Relaxed structures: amorphous SiO2/HfO2 with an oxide layer of 50% Li and 50% Rb

Each slab has the added oxide between SiO2 below and HfO2 above. Learned potentials melted, quenched and relaxed it. DFT then relaxed only its middle, for up to 12 steps.

A slab (Hf24Li4O100Rb4Si24), relaxed in r2SCAN:
156
Lattice="10.5 0 0 0 10.5 0 0 0 29" pbc="T T F"
O 3.967 4.629 5.401
O 3.258 1.998 5.636
O 1.226 3.705 5.692
O 4.621 7.228 5.734
Si 2.859 3.557 5.996
O 6.643 5.344 6.064
Si 5.016 5.669 6.148
O 9.304 4.615 6.444
O 6.356 9.007 6.398
O 9.648 1.973 6.464
O 8.404 7.239 6.502
O 3.869 9.921 6.453
O 8.76 9.915 6.625
Si 10.417 3.417 6.675
Si 4.815 8.59 6.668
Si 8.084 5.656 6.829
Si 3.644 0.997 6.883
Si 7.81 8.662 7.03
Si 8.967 0.831 7.413
O 5.014 1.647 7.471
O 2.965 3.715 7.607
O 4.716 5.544 7.726
O 2.458 1.23 8.025
O 7.546 1.38 7.971
O 0.539 3.223 8.193
O 4.599 8.04 8.197
O 2.336 6.853 8.381
O 8.011 5.58 8.457
Si 6.07 1.26 8.618
Si 2.073 2.758 8.559
Si 3.93 6.607 8.623
O 9.85 0.458 8.707
O 7.625 8.585 8.663
O 5.637 10.237 8.987
O 10.43 6.488 9.181
O 0.984 8.976 9.273
Si 1.27 7.388 9.489
Li 5.598 8.653 9.491
Si 8.992 5.894 9.706
O 5.895 2.264 9.862
Si 10.426 10.097 9.918
O 2.371 2.876 10.107
O 4.447 6.485 10.116
Si 7.924 8.535 10.258
O 8.534 7.121 10.62
O 9.062 9.574 10.676
O 8.75 4.715 10.789
O 2.101 7.368 10.945
O 0.741 0.35 11.088
O 6.498 8.409 11.128
Rb 3.555 10.391 11.102
O 2.747 4.976 11.289
Si 3.4 6.405 11.348
Si 5.629 2.688 11.385
O 6.107 4.238 11.405
O 4.087 2.546 11.838
Si 2.625 3.389 11.789
Si 7.56 4.707 11.935
O 1.169 2.671 12.231
Si 0.402 1.245 12.449
O 9.297 1.524 12.448
O 6.565 1.848 12.404
Si 6.097 7.417 12.424
O 4.454 7.034 12.476
O 7.098 6.16 12.576
O 8.12 3.737 13.072
Si 7.953 1.88 13.34
O 2.849 4.045 13.417
O 6.405 8.325 13.713
O 0.873 0.536 13.797
Li 9.949 3.41 13.845
O 7.515 0.284 13.989
Si 6.333 9.761 14.474
O 4.801 10.21 14.518
O 8.481 2.289 14.852
Si 2.426 3.492 14.853
O 0.839 3.153 15.048
O 3.029 1.988 15.107
Rb 3.088 7.125 15.293
Rb 6.575 4.429 15.551
Hf 0.998 1.143 15.815
O 2.986 4.445 16.046
O 6.854 9.483 16.003
O 6.113 1.71 16.055
Rb 9.67 7.979 16.072
O 9.856 0.192 16.237
Hf 4.35 0.929 16.174
Hf 7.974 0.886 16.26
O 2.421 10.319 16.524
O 0.941 2.39 17.629
O 8.343 2.272 17.702
O 3.998 2.404 17.669
O 7.657 7.409 17.724
O 0.795 5.06 17.841
O 4.46 7.767 17.768
O 1.314 7.863 17.769
O 8.132 4.806 17.897
Hf 2.465 3.784 17.962
Hf 6.334 8.798 17.995
O 4.753 10.369 17.996
Hf 2.815 9.101 18.209
Hf 9.773 3.784 18.319
O 7.63 10.327 18.345
Li 6.542 3.847 18.596
O 2.992 5.368 19.078
Hf 0.887 6.607 19.336
O 2.588 0.113 19.444
Hf 4.138 1.379 19.423
O 6.107 5.414 19.438
Hf 8.047 6.3 19.361
Hf 7.936 1.391 19.473
Hf 4.516 6.55 19.487
Li 1.151 1.432 19.651
O 6.172 2.275 19.749
O 9.767 5.189 19.787
O 9.708 7.697 19.807
O 9.634 2.452 19.89
O 2.727 2.755 19.856
O 2.726 7.839 19.913
O 6.139 8.057 19.881
O 0.937 1.403 21.537
O 4.442 1.403 21.542
O 7.939 1.405 21.54
O 0.94 6.652 21.537
O 4.441 6.653 21.54
O 7.935 6.654 21.542
O 0.941 3.928 21.732
O 4.443 3.93 21.733
O 7.936 3.931 21.734
O 0.94 9.18 21.732
O 4.442 9.18 21.733
O 7.938 9.182 21.732
Hf 2.692 2.814 22.02
Hf 6.189 2.813 22.024
Hf 9.689 2.815 22.022
Hf 2.69 8.066 22.019
Hf 6.19 8.063 22.023
Hf 9.689 8.066 22.021
Hf 4.442 0.149 23.124
Hf 0.941 0.153 23.122
Hf 7.94 0.151 23.124
Hf 0.941 5.4 23.121
Hf 4.442 5.4 23.124
Hf 7.939 5.399 23.126
O 2.686 1.446 23.494
O 6.194 1.444 23.5
O 9.692 1.444 23.497
O 2.693 4.252 23.547
O 9.689 4.25 23.548
O 2.687 6.694 23.491
O 6.19 6.693 23.498
O 9.692 6.691 23.491
O 2.692 9.504 23.545
O 9.689 9.502 23.547
O 6.188 4.25 23.555
O 6.191 9.501 23.551

A slab (Hf24Li4O100Rb4Si24), relaxed in r2SCAN:
156
Lattice="10.5 0 0 0 10.5 0 0 0 29" pbc="T T F"
O 2.502 4.258 5.337
O 5.231 5.897 5.559
O 10.445 3.09 5.756
Si 3.899 4.96 5.987
O 7.493 2.953 6.181
O 7.966 6.501 6.216
O 4.702 3.563 6.314
Si 1.437 3.488 6.35
Si 9.06 3.06 6.696
Si 6.396 6.218 6.703
O 0.376 6.528 6.729
O 2.119 2.193 7.014
O 3.147 6.063 6.959
Si 6.14 3.351 7.064
Si 9.309 6.097 7.099
O 9.16 4.525 7.34
O 6.425 4.864 7.641
Si 1.668 5.991 7.65
O 5.918 7.503 7.559
O 9.197 1.808 7.729
O 1.319 4.409 7.71
O 5.834 2.175 8.133
O 5.696 10.062 8.298
O 3.481 0.656 8.379
O 9.209 6.753 8.547
Si 2.323 1.757 8.567
Si 6.169 8.598 8.719
Si 5.029 0.92 8.798
O 7.749 8.847 8.91
O 0.892 1.212 9.088
O 1.892 6.64 9.129
Si 9.854 1.72 9.212
Si 8.858 7.868 9.615
O 2.857 2.839 9.66
O 9.739 3.247 9.763
O 5.502 7.972 10.073
O 10.374 8.22 10.12
O 9.214 0.702 10.348
O 4.975 1.554 10.346
Si 0.946 6.985 10.386
Rb 6.062 4.661 10.634
O 0.186 5.605 10.716
O 8.08 7.223 10.875
Si 3.576 2.228 11.006
Si 10.07 4.145 11.088
O 2.018 7.426 11.5
O 2.82 0.976 11.632
Si 5.206 8.091 11.682
O 8.622 4.523 11.754
O 4.085 9.198 11.828
Si 9.499 0.254 11.92
O 0.477 3.273 12.062
O 3.607 3.467 12.081
O 0.537 10.338 12.207
Si 7.995 7.924 12.339
O 8.786 9.325 12.313
O 4.913 6.632 12.385
O 6.506 8.522 12.543
Si 3.684 0.033 12.671
O 9.065 1.408 12.97
O 1.811 5.419 13.055
Si 1.951 7.026 13.073
O 4.915 0.833 13.247
Si 8.207 5.013 13.273
Si 2.798 4.159 13.38
O 8.365 6.708 13.353
O 6.722 4.557 13.544
O 0.757 7.967 13.614
Si 0.976 9.609 13.604
Li 6.061 2.326 13.714
O 2.548 10.028 13.752
Hf 10.357 2.678 13.96
Si 4.546 6.435 14.022
O 3.196 7.349 14.046
O 4.063 4.862 14.203
O 1.918 3.174 14.303
O 9.331 4.351 14.264
O 0.071 10.113 14.798
Rb 7.376 10.451 15.065
Li 5.879 4.298 15.212
O 5.469 6.93 15.245
Rb 3.706 1.468 15.518
O 6.254 2.462 15.569
O 10.471 2.018 15.829
Rb 9.067 6.809 16.16
Li 1.196 3.306 16.513
Hf 0.494 0.075 16.755
O 2.341 0.037 17.145
Hf 5.461 7.96 17.117
O 4.235 3.402 17.346
O 5.175 10.017 17.261
Li 9.158 2.405 17.444
O 7.315 8.729 17.384
O 10.468 8.784 17.411
Hf 6.149 2.589 17.497
O 7.304 4.232 17.697
O 7.564 1.189 17.922
O 3.644 8.183 17.988
O 0.191 3.626 18.084
O 10.229 0.924 18.395
O 6.006 6.721 18.552
Hf 3.715 10.393 18.709
O 4.955 1.531 18.93
O 3.511 5.418 18.942
Hf 7.05 10.025 18.857
O 9.165 6.603 19.022
O 2.438 1.617 19.242
Hf 3.734 3.417 19.237
Hf 7.135 5.307 19.324
O 1.241 6.737 19.297
Hf 10.432 8.369 19.304
Hf 0.015 5.145 19.399
Hf 0.633 2.167 19.552
Hf 3.181 7.159 19.565
O 5.572 4.124 19.912
O 1.89 9.197 19.871
O 5.31 9.444 19.857
O 8.766 9.405 19.877
O 1.709 3.978 20.012
O 8.865 4.17 19.998
O 0.103 2.677 21.558
O 3.601 2.677 21.558
O 7.103 2.68 21.557
O 0.104 7.928 21.56
O 3.602 7.928 21.561
O 7.106 7.929 21.56
O 0.109 5.205 21.754
O 3.608 5.204 21.754
O 7.108 5.206 21.752
O 0.107 10.453 21.754
O 3.607 10.453 21.754
O 7.107 10.455 21.751
Hf 1.857 4.089 22.044
Hf 5.358 4.091 22.041
Hf 8.858 4.091 22.042
Hf 1.857 9.34 22.045
Hf 5.357 9.341 22.043
Hf 8.857 9.341 22.044
Hf 0.107 1.426 23.142
Hf 3.608 1.427 23.142
Hf 7.108 1.427 23.14
Hf 0.109 6.676 23.144
Hf 3.609 6.674 23.144
Hf 7.109 6.675 23.143
O 1.854 2.719 23.517
O 5.355 2.72 23.513
O 8.855 2.72 23.513
O 1.854 7.969 23.519
O 5.355 7.97 23.515
O 8.857 7.97 23.517
O 1.858 0.278 23.568
O 5.359 0.279 23.567
O 8.857 0.279 23.567
O 1.86 5.527 23.569
O 5.36 5.529 23.568
O 8.859 5.529 23.567

A slab (Hf24Li4O100Rb4Si24), relaxed in r2SCAN:
156
Lattice="10.5 0 0 0 10.5 0 0 0 28" pbc="T T F"
O 4.016 4.548 5.13
O 1.372 5.433 5.249
O 9.2 5.596 5.202
O 5.059 8.904 5.211
O 6.581 5.103 5.336
O 3.246 7.139 5.31
O 7.426 7.683 5.375
O 7.062 10.428 5.448
O 5.934 2.507 5.494
O 8.515 2.015 5.597
O 2.529 9.743 5.588
Si 2.9 5.617 5.717
O 0.161 3.307 5.77
Si 5.436 4.038 5.802
Si 7.759 6.128 5.785
O 0.315 0.647 5.9
Si 0.003 4.905 5.923
Si 3.629 8.592 5.882
Si 6.535 8.962 5.877
Si 7.073 1.446 6.028
Si 9.963 1.967 6.3
Si 1.467 10.311 6.673
O 2.956 5.472 7.343
O 5.168 4.098 7.417
O 7.894 6.068 7.396
O 0.84 8.974 7.392
O 10.377 5.223 7.522
O 3.792 8.636 7.518
O 6.391 8.9 7.516
O 7.075 1.338 7.646
O 2.117 0.875 7.747
O 9.82 1.981 7.92
O 5.305 6.587 7.876
Si 4.356 5.309 8.141
O 4.625 1.343 8.226
Si 5.158 8.145 8.259
Li 1.587 4.165 8.402
Si 9.157 5.873 8.375
Si 3.114 1.536 8.837
Si 0.032 8.779 8.802
O 9.423 9.962 8.755
Si 6.079 1.656 8.909
O 9.811 7.296 8.898
O 2.795 3.066 9.103
Si 9.657 1.005 9.242
O 6.456 3.179 9.494
O 8.706 4.822 9.527
O 4.069 5.489 9.731
O 5.158 8.05 9.855
O 1.051 9.086 10.045
O 0.52 1.163 10.075
O 2.987 0.573 10.168
O 6.143 0.649 10.186
O 8.513 1.319 10.319
Si 7.325 4.315 10.293
O 6.514 5.731 10.441
Si 5.119 6.534 10.488
Si 1.531 0.069 10.762
Si 7.42 0.426 11.219
O 7.687 9.467 11.721
O 7.655 3.786 11.764
Rb 3.485 3.2 11.907
O 4.517 6.831 11.915
O 1.52 0.002 12.322
O 7.191 1.356 12.577
Rb 1.838 7.859 12.587
Li 7.44 8.081 13.038
Si 7.17 2.905 13.07
Si 4.775 6.438 13.475
O 6.262 5.825 13.585
O 5.742 3.269 13.727
O 3.44 5.526 13.756
Rb 4.558 0.595 14.149
Rb 9.85 0.726 14.275
O 8.111 3.295 14.34
O 4.853 7.783 14.32
O 0.264 5.939 14.737
O 8.376 7.51 14.734
O 0.394 8.506 15.03
O 2.99 9.086 15.021
O 2.875 3.165 15.23
Hf 6.691 4.653 15.157
Hf 2.053 4.978 15.164
Si 9.885 7.211 15.251
Si 1.633 9.205 15.841
O 3.006 6.296 16.22
O 1.332 0.186 16.348
O 5.987 6.554 16.311
Hf 4.22 7.929 16.255
O 8.263 4.77 16.533
O 8.609 9.718 16.556
O 5.496 4.067 16.698
Hf 7.48 8.073 16.739
O 5.745 9.233 16.741
O 9.548 7.215 16.864
O 4.683 1.352 17.062
Hf 3.628 3.018 17.088
O 1.752 4.46 17.146
O 9.761 1.736 17.346
O 2.083 8.466 17.275
Li 0.739 2.921 17.702
Hf 8.365 3.104 17.657
Li 0.347 8.135 17.933
Hf 8.957 0.141 18.23
O 7.281 1.483 18.216
O 2.279 1.983 18.165
Hf 5.713 5.588 18.223
Hf 2.063 0.066 18.308
Hf 5.653 0.139 18.283
Hf 2.41 5.999 18.302
O 4.234 7.001 18.285
Hf 9.211 5.839 18.409
O 7.414 6.863 18.39
O 9.972 3.995 18.585
O 3.866 4.42 18.744
O 0.541 6.563 18.761
O 7.322 9.459 18.831
O 0.239 9.742 18.849
O 3.848 9.813 18.84
O 7.292 4.308 18.913
O 2.05 0.278 20.492
O 5.553 0.277 20.49
O 9.05 0.278 20.495
O 2.052 5.526 20.48
O 5.554 5.527 20.48
O 9.052 5.526 20.479
O 2.052 2.997 20.679
O 5.549 2.998 20.68
O 9.05 2.999 20.681
O 2.052 8.252 20.684
O 5.55 8.251 20.683
O 9.052 8.251 20.685
Hf 0.301 4.112 20.961
Hf 3.801 4.111 20.963
Hf 7.3 4.113 20.962
Hf 0.301 9.366 20.977
Hf 3.802 9.364 20.974
Hf 7.301 9.365 20.975
Hf 2.051 1.529 22.074
Hf 5.551 1.526 22.073
Hf 9.049 1.53 22.075
Hf 2.051 6.773 22.066
Hf 5.55 6.774 22.066
Hf 9.05 6.772 22.066
O 3.805 0.23 22.448
O 0.301 5.478 22.436
O 3.802 5.477 22.437
O 7.303 5.479 22.436
O 0.302 0.232 22.451
O 7.299 0.232 22.451
O 0.301 2.674 22.491
O 3.799 2.672 22.494
O 7.299 2.674 22.492
O 0.301 7.918 22.495
O 3.799 7.918 22.496
O 7.299 7.919 22.495

A slab (Hf24Li4O100Rb4Si24), relaxed in r2SCAN:
156
Lattice="10.5 0 0 0 10.5 0 0 0 29" pbc="T T F"
O 6.726 3.791 5.387
O 4.233 2.712 5.457
O 1.91 1.123 5.847
O 9.252 4.657 5.883
Si 5.255 3.833 6.072
O 4.84 5.424 6.051
O 0.233 6.815 6.2
O 0.331 9.541 6.222
Si 3.357 1.663 6.373
Si 7.985 3.82 6.415
O 4.16 0.255 6.601
O 8.288 2.269 6.734
O 8.543 8.26 6.676
Si 10.364 5.351 6.839
Si 10.164 8.204 6.835
Si 1.011 0.326 6.948
O 1.026 4.237 6.982
O 6.202 9.382 7.075
O 4.175 7.852 7.207
Si 4.406 6.244 7.417
Si 4.647 9.438 7.454
O 10.489 1.35 7.654
O 2.946 2.609 7.654
O 5.408 3.419 7.669
Si 7.622 9.087 7.729
O 7.623 4.59 7.805
O 3.037 5.492 7.808
Si 8.918 1.454 7.972
Si 2.288 4.052 7.983
O 8.337 10.475 8.066
O 1.908 10.267 8.172
O 9.9 5.67 8.371
O 10.433 8.205 8.45
O 5.475 5.844 8.625
Si 6.268 4.406 8.658
O 4.267 9.809 8.995
O 7.386 8.302 9.114
O 8.599 2.178 9.369
Si 10.288 6.881 9.377
Si 2.729 9.906 9.495
O 2.051 3.937 9.592
O 1.146 6.464 10.136
O 6.318 4.073 10.179
O 2.472 8.53 10.21
Li 8.856 10.326 10.448
O 9.201 7.159 10.531
O 2.454 0.564 10.566
Li 5.375 5.912 10.568
O 10.232 3.81 10.743
Si 7.698 7.872 10.694
Si 9.266 2.497 10.859
O 10.26 1.098 11.015
Si 1.317 3.899 11.028
Rb 5.677 1.665 11.195
Si 2.06 7.323 11.207
O 3.566 6.509 11.428
O 6.716 6.818 11.364
O 7.833 9.27 11.468
Si 1.31 1.037 11.618
Li 7.387 4.442 11.623
O 1.706 2.562 11.851
O 8.171 2.697 11.938
O 1.747 4.963 12.197
O 4.164 3.919 12.327
Si 3.335 5.284 12.488
O 1.459 7.71 12.585
O 1.421 0.199 12.97
Rb 5.114 8.642 13.108
Rb 9.6 8.765 13.463
O 5.849 2.473 14.014
O 3.744 5.566 14.056
Hf 4.152 3.417 14.361
O 2.522 2.442 14.701
Hf 1.643 0.698 14.888
O 7.94 1.131 15.005
Rb 0.805 6.116 14.964
Si 6.922 2.363 15.243
O 10.323 0.242 15.448
O 7.725 3.762 15.486
O 3.065 7.536 15.674
O 6.014 7.783 15.722
O 2.856 10.162 15.862
Hf 4.581 6.363 16.007
Si 8.869 0.406 16.131
O 4.386 4.277 16.17
O 8.349 6.794 16.238
O 8.152 9.444 16.337
O 5.982 2.058 16.529
Si 7.379 8.03 16.607
Hf 8.233 4.929 17.045
O 10.175 5.028 17.349
Hf 2.837 8.692 17.29
O 9.067 1.333 17.433
O 6.18 5.462 17.425
O 0.881 8.716 17.533
Hf 5.383 3.428 17.83
O 3.947 6.781 17.841
O 4.59 9.872 17.964
O 6.929 8.057 18.212
O 3.883 2.184 18.301
O 7.378 3.362 18.451
Si 3.795 0.643 18.73
O 2.285 0.128 18.819
O 8.303 5.809 19.029
O 1.847 5.005 19.131
Hf 10.373 5.632 19.218
Hf 8.676 1.909 19.276
O 7.403 0.441 19.444
Hf 6.413 6.146 19.357
Hf 0.749 9.32 19.438
Hf 6.084 9.53 19.447
O 2.428 8.022 19.501
Hf 3.224 6.238 19.619
O 4.906 4.711 19.655
Li 1.391 3.056 19.804
O 10.159 0.583 19.936
O 4.75 0.512 20.046
O 9.995 3.805 19.952
O 5.164 7.623 20.044
O 10.228 7.614 19.956
O 1.042 2.392 21.615
O 6.292 2.395 21.614
O 1.04 5.883 21.616
O 6.291 5.885 21.616
O 1.038 9.384 21.612
O 6.288 9.389 21.61
O 3.765 2.385 21.815
O 9.013 2.387 21.808
O 3.763 5.883 21.815
O 9.013 5.886 21.812
O 3.76 9.381 21.808
O 9.011 9.387 21.803
Hf 4.874 0.633 22.096
Hf 10.126 0.636 22.094
Hf 4.879 4.135 22.102
Hf 10.129 4.136 22.099
Hf 4.874 7.633 22.098
Hf 10.125 7.635 22.095
Hf 2.29 2.382 23.202
Hf 7.54 2.385 23.198
Hf 2.289 5.88 23.203
Hf 7.54 5.886 23.201
Hf 2.288 9.379 23.199
Hf 7.54 9.385 23.194
O 0.992 0.637 23.568
O 3.433 0.627 23.621
O 6.243 0.639 23.568
O 8.685 0.633 23.619
O 0.996 4.135 23.576
O 3.438 4.131 23.628
O 6.246 4.138 23.578
O 8.688 4.134 23.622
O 0.992 7.632 23.571
O 3.433 7.633 23.626
O 6.244 7.64 23.569
O 8.685 7.639 23.62

A slab (Hf24Li4O100Rb4Si24), relaxed in r2SCAN:
156
Lattice="10.5 0 0 0 10.5 0 0 0 29" pbc="T T F"
O 2.177 1.953 5.245
O 4.917 3.121 5.507
O 10.025 1.533 5.663
O 7.594 2.522 5.759
O 1.139 9.95 5.765
O 7.888 10.375 5.892
Si 1.027 1.058 6.023
Si 3.613 2.255 6.018
O 4.228 0.771 6.192
Si 8.544 1.323 6.308
Si 6.32 3.353 6.344
O 7.317 7.693 6.289
O 6.665 4.953 6.351
O 0.892 7.412 6.504
O 9.104 5.886 6.625
O 3.289 8.769 6.643
O 0.946 4.78 6.846
Si 1.653 8.799 6.812
Si 7.544 6.204 6.932
Si 7.343 9.203 6.892
Si 0.102 6.146 7.153
Si 4.272 9.977 7.161
O 3.107 3.1 7.318
O 5.803 9.532 7.284
O 1.308 1.248 7.629
O 6.145 2.661 7.822
Si 2.081 4.221 7.853
O 8.712 1.345 7.952
O 3.034 5.487 8.209
O 8.376 9.32 8.172
O 1.35 9.315 8.354
O 3.615 0.023 8.546
O 7.179 6.339 8.51
Si 2.012 0.276 8.74
O 10.498 6.438 8.733
Si 8.544 0.18 9.076
O 4.778 6.748 9.244
O 1.274 4.034 9.274
Si 5.867 2.798 9.405
Si 3.997 5.392 9.518
O 4.762 3.966 9.554
Si 6.253 7.257 9.616
O 6.072 8.878 9.655
Si 0.265 5.219 9.849
O 9.924 0.293 9.895
O 5.32 1.352 9.88
O 9.473 4.353 10.206
O 7.495 0.298 10.287
O 1.857 0.621 10.305
O 7.113 3.303 10.313
Li 0.17 7.819 10.415
Si 5.91 10.358 10.415
O 8.939 7.349 10.816
O 3.344 5.331 10.999
Si 0.475 0.181 11.128
O 0.919 6.088 11.074
O 6.446 6.755 11.148
Si 8.32 3.86 11.233
O 0.413 9.229 11.76
O 5.213 10.139 11.797
Si 2.35 6.242 11.927
Si 7.927 6.725 11.865
Rb 3.358 2.418 12.091
O 8.767 2.661 12.213
O 8.038 5.113 12.221
Li 9.264 8.606 12.153
O 0.418 1.295 12.316
O 2.887 7.703 12.256
Li 3.749 9.289 12.398
Si 9.961 2.239 13.233
O 8.062 7.546 13.249
O 2.171 5.38 13.33
O 0.412 3.485 13.634
Rb 7.024 10.294 13.775
Rb 5.144 6.991 13.972
Si 1.203 4.668 14.421
O 3.734 9.698 14.371
O 9.271 1.513 14.495
Li 8.601 6.087 14.485
Rb 1.199 8.567 14.597
O 2.326 1.474 14.919
O 5.05 1.524 14.855
Si 3.696 0.607 15.073
O 0.122 5.625 15.168
O 7.068 5.549 15.303
O 2.179 4.154 15.641
Hf 8.972 1.571 16.521
O 7.25 0.387 16.576
O 0.249 0.478 16.688
Hf 5.735 1.832 16.741
O 3.728 0.695 16.776
Hf 1.686 1.997 16.798
O 7.493 2.98 16.771
O 10.366 3.062 16.761
O 5.041 3.681 17.049
Hf 6.911 4.954 17.031
Hf 0.32 4.983 17.209
O 1.926 6.333 17.305
O 5.194 6.251 17.308
Hf 3.484 4.908 17.369
O 8.936 5.839 17.392
O 8.951 8.95 17.923
O 2.065 3.646 18.025
O 1.941 9.051 18.007
O 5.42 9.076 18.022
Hf 0.164 9.998 18.524
Hf 3.675 10.031 18.541
Hf 7.228 9.97 18.501
O 8.939 1.02 18.593
O 5.525 1.119 18.633
O 1.903 1.053 18.652
Hf 8.907 7.048 19.053
Hf 1.917 7.218 19.15
Hf 5.417 7.166 19.098
O 0.203 5.532 19.227
O 7.083 5.548 19.211
O 3.642 5.549 19.278
O 0.141 8.111 19.518
O 7.201 8.107 19.477
O 3.675 8.158 19.56
O 0.159 2.861 20.206
O 3.708 2.864 20.223
O 7.197 2.867 20.189
O 0.152 0.299 20.417
O 3.704 0.328 20.401
O 7.209 0.283 20.408
Hf 1.931 1.927 20.591
Hf 5.448 1.905 20.627
Hf 8.93 1.873 20.609
O 1.913 6.317 21.022
O 5.415 6.316 21.016
O 8.927 6.313 21.02
Hf 0.184 4.779 21.22
Hf 3.684 4.782 21.218
Hf 7.189 4.78 21.218
O 1.933 3.794 21.717
O 5.434 3.796 21.715
O 8.933 3.79 21.726
O 1.918 8.887 21.698
O 5.423 8.889 21.686
O 8.918 8.883 21.701
Hf 0.163 9.986 22.245
Hf 3.665 9.988 22.235
Hf 7.166 9.988 22.247
O 1.923 0.824 22.401
O 5.422 0.824 22.403
O 8.924 0.82 22.419
Hf 1.92 7.219 22.827
Hf 5.421 7.224 22.822
Hf 8.924 7.216 22.828
O 0.174 5.965 22.965
O 3.674 5.969 22.959
O 7.174 5.971 22.956
O 0.17 8.406 23.547
O 3.676 8.41 23.538
O 7.163 8.409 23.547

A slab (Hf24Li4O100Rb4Si24), relaxed in r2SCAN:
156
Lattice="10.5 0 0 0 10.5 0 0 0 28" pbc="T T F"
O 7.251 0.693 5.091
O 0.292 7.362 5.122
O 4.544 0.043 5.174
O 1.915 9.595 5.246
O 9.718 9.804 5.207
O 3.735 7.748 5.316
O 0.119 4.393 5.539
O 5.562 2.706 5.564
Si 5.759 1.071 5.728
Si 0.486 8.895 5.691
Si 3.477 9.357 5.697
Si 8.717 0.44 5.823
O 9.642 1.796 5.821
O 4.323 5.068 5.821
Si 0.344 5.976 6.018
Si 3.5 6.407 6.278
Si 5.507 4.121 6.436
Si 10.071 3.192 6.533
O 1.92 6.02 6.496
O 6.832 5.11 6.568
O 9.479 6.137 6.948
O 5.866 0.78 7.324
O 8.721 3.647 7.298
O 0.529 8.757 7.325
O 3.595 9.379 7.325
O 8.28 10.356 7.294
Si 8.234 5.179 7.435
O 0.654 3.058 7.75
O 4.152 6.838 7.705
O 6.113 8.684 7.71
O 5.189 3.599 7.944
Si 6.819 10.139 7.977
Si 4.563 8.34 8.129
O 0.574 0.648 8.321
Si 0.458 9.596 8.697
O 8.068 5.794 8.944
Si 0.491 2.103 9.072
Rb 1.575 5.971 9.439
O 9.503 9.576 9.423
Si 5.534 3.243 9.498
O 6.99 10.472 9.502
O 7.15 3.383 9.639
O 4.339 8.234 9.76
O 9.615 2.485 9.903
O 1.142 8.736 9.865
O 7.146 8.023 10.037
O 1.712 2.384 10.084
O 4.605 4.399 10.12
Si 8.099 6.752 10.267
O 5.238 1.931 10.457
Si 8.234 2.821 10.711
O 9.632 7.231 10.711
Si 10.048 8.877 10.821
Si 7.197 9.47 10.768
O 7.694 1.488 11.44
Si 4.123 7.722 11.365
O 3.442 6.146 11.482
O 7.457 6.074 11.55
Si 4.131 4.666 11.636
O 8.586 9.43 11.618
Si 6.062 1.223 11.723
Si 1.955 2.268 11.73
O 6.02 10.097 11.705
O 2.899 8.644 11.893
O 2.607 0.785 12.016
O 8.227 3.822 12.006
O 0.414 9.668 12.019
O 2.985 3.554 12.067
Li 9.796 0.821 12.422
O 5.322 7.655 12.367
O 0.584 2.336 12.531
O 5.498 4.574 12.53
Si 2.012 9.824 12.497
Si 7.108 4.92 12.617
O 5.729 1.772 13.171
Rb 0.022 4.905 13.501
Rb 8.11 8.099 13.85
O 7.529 5.347 14.088
Li 4.835 7.3 14.108
O 1.891 9.686 14.086
Hf 6.01 1.598 15.154
O 10.396 7.026 15.227
Rb 1.596 1.873 15.26
O 6.975 10.321 15.368
O 5.997 7.23 15.533
O 4.218 1.083 15.611
Hf 0.995 8.715 15.643
O 6.337 3.456 15.67
O 2.784 7.449 15.687
Li 3.717 9.137 15.866
O 10.116 10.21 15.903
Hf 6.819 5.401 16.085
O 8.719 4.575 16.723
Hf 6.72 8.845 16.686
O 2.196 9.884 16.879
O 1.425 5.071 17.004
Hf 9.95 6.223 17.011
O 8.052 7.016 17.046
O 4.916 5.198 17.06
Hf 3.138 6.202 17.199
O 4.997 9.461 17.254
Hf 9.386 0.481 17.594
Hf 3.959 0.728 17.622
O 8.045 1.933 17.551
O 0.341 7.909 17.645
O 2.918 2.548 17.821
O 7.958 9.661 18.02
O 5.445 1.872 18.175
O 10.47 2.372 18.224
Hf 8.627 3.539 18.479
Hf 1.461 3.687 18.593
Hf 4.96 3.72 18.57
O 2.963 7.48 18.589
Hf 1.746 9.017 18.703
O 6.816 4.485 18.919
O 10.203 4.971 18.993
Li 9.001 8.507 18.99
O 3.239 4.807 19.084
O 10.434 10.124 19.1
O 3.143 10.383 19.215
O 1.542 3.664 20.749
O 5.042 3.662 20.747
O 1.543 8.915 20.746
O 5.04 8.911 20.748
O 8.539 8.914 20.745
O 8.539 3.664 20.75
O 1.542 0.941 20.942
O 5.041 0.938 20.942
O 8.54 0.94 20.941
O 1.54 6.189 20.94
O 5.041 6.186 20.942
O 8.54 6.189 20.941
Hf 3.289 5.073 21.23
Hf 6.79 5.073 21.233
Hf 10.29 5.074 21.233
Hf 3.29 10.323 21.233
Hf 6.79 10.323 21.232
Hf 10.291 10.326 21.229
Hf 1.542 2.409 22.333
Hf 5.042 2.408 22.331
Hf 8.541 2.409 22.333
Hf 1.542 7.659 22.329
Hf 5.041 7.657 22.331
Hf 8.541 7.659 22.329
O 3.292 3.7 22.704
O 6.788 3.7 22.705
O 10.291 3.702 22.706
O 3.29 8.95 22.705
O 6.791 8.95 22.704
O 10.29 8.952 22.699
O 3.291 1.259 22.76
O 6.792 1.259 22.758
O 10.291 1.261 22.757
O 3.29 6.509 22.755
O 6.791 6.509 22.758
O 10.291 6.512 22.757
